Crystal record: Ti4In3 (P6/mmm)

The starting structure is a guess, made by putting other elements into a known structure and scaling its cell.

How was it computed?
The geometry is from r2SCAN (our DFT code, 500 eV cutoff) under symmetry constraints. Values from the hybrid HSE06 (our DFT code) and PBEsol (our DFT code) follow a separate relaxation.

Computing times, on virtual CPUs of a shared AMD EPYC server
Method | k-points | One run
r2SCAN (our DFT code) | 8×8×7 | 34 s on 1 CPU
PBEsol (our DFT code) | 8×8×7 | 34 s on 1 CPU
SCAN+rVV10 (VASP) | 8×8×7 | not given
r2SCAN+D3(BJ) (our DFT code) | 8×8×7 | 21 s on 1 CPU
HSE06 (our DFT code) | 7×7×6 | 39 s on 6 CPUs
PBEsol+DMFT (w2dynamics) | 8×8×8 | not given
One run is the wall time to compute the 7-atom cell from scratch, at fixed geometry with those k-points, plus any analysis of its bands, orbitals and charges, which differs between methods. DMFT's k-points and times are for primitive cells, which can have fewer atoms, and one run covers its bands and all the iterations of its loop.

The resistivity is only the part that phonons cause in a perfect, ordered crystal, by the Boltzmann equation with harmonic phonons and no thermal expansion. In tests, half of 74 compounds measured 1.1 to 2 times r2SCAN's value, or 1.2 to 2.1 times PBEsol's, in part from their defects. A quarter measured more, carbides often several times as much, and a few about a third less than was computed. The mean over directions is the inverse of the mean conductivity, and is near a polycrystal's value. HSE06 tends to make a metal's bands too wide and its moments too large, so a GGA is often nearer to measurement.

Where are the atoms?
data_Ti4In3
_symmetry_space_group_name_H-M 'P6/mmm'
_symmetry_Int_Tables_number 191
_cell_length_a 5.52
_cell_length_b 5.52
_cell_length_c 5.042
_cell_angle_alpha 90
_cell_angle_beta 90
_cell_angle_gamma 120
loop_
_atom_site_label
_atom_site_fract_x
_atom_site_fract_y
_atom_site_fract_z
Ti1 0.3333 0.6667 0
Ti2 0 0 0.225
In1 0 0.5 0.5

What is known of its stability?
At 0 K, r2SCAN finds no imaginary vibration in a supercell of 56 atoms.

What does the calculation predict?
Property | Method and value
Formation energy (eV/atom) | r2SCAN gives −0.086, HSE06 gives −0.032, PBEsol gives −0.063
Volume per atom (Å³) | r2SCAN gives 19.00, HSE06 gives 18.87, PBEsol gives 18.54
Resistivity from phonons at 300 K (mean over directions), in μΩ cm | r2SCAN gives 25.6, PBEsol gives 26.2
Bulk modulus (GPa) | PBEsol gives 108

It has no band gap in r2SCAN, and the states at the Fermi level are mainly Ti d. It has none in HSE06 either. Dynamical mean-field theory (PBEsol+DMFT in w2dynamics; U = 3.7 eV and J = 0.57 eV on Ti d) describes the paramagnet at 600 K. Such results depend on U and J. The paramagnet is a Fermi liquid. It has a mass enhancement of 1.2 and no large unscreened d moment.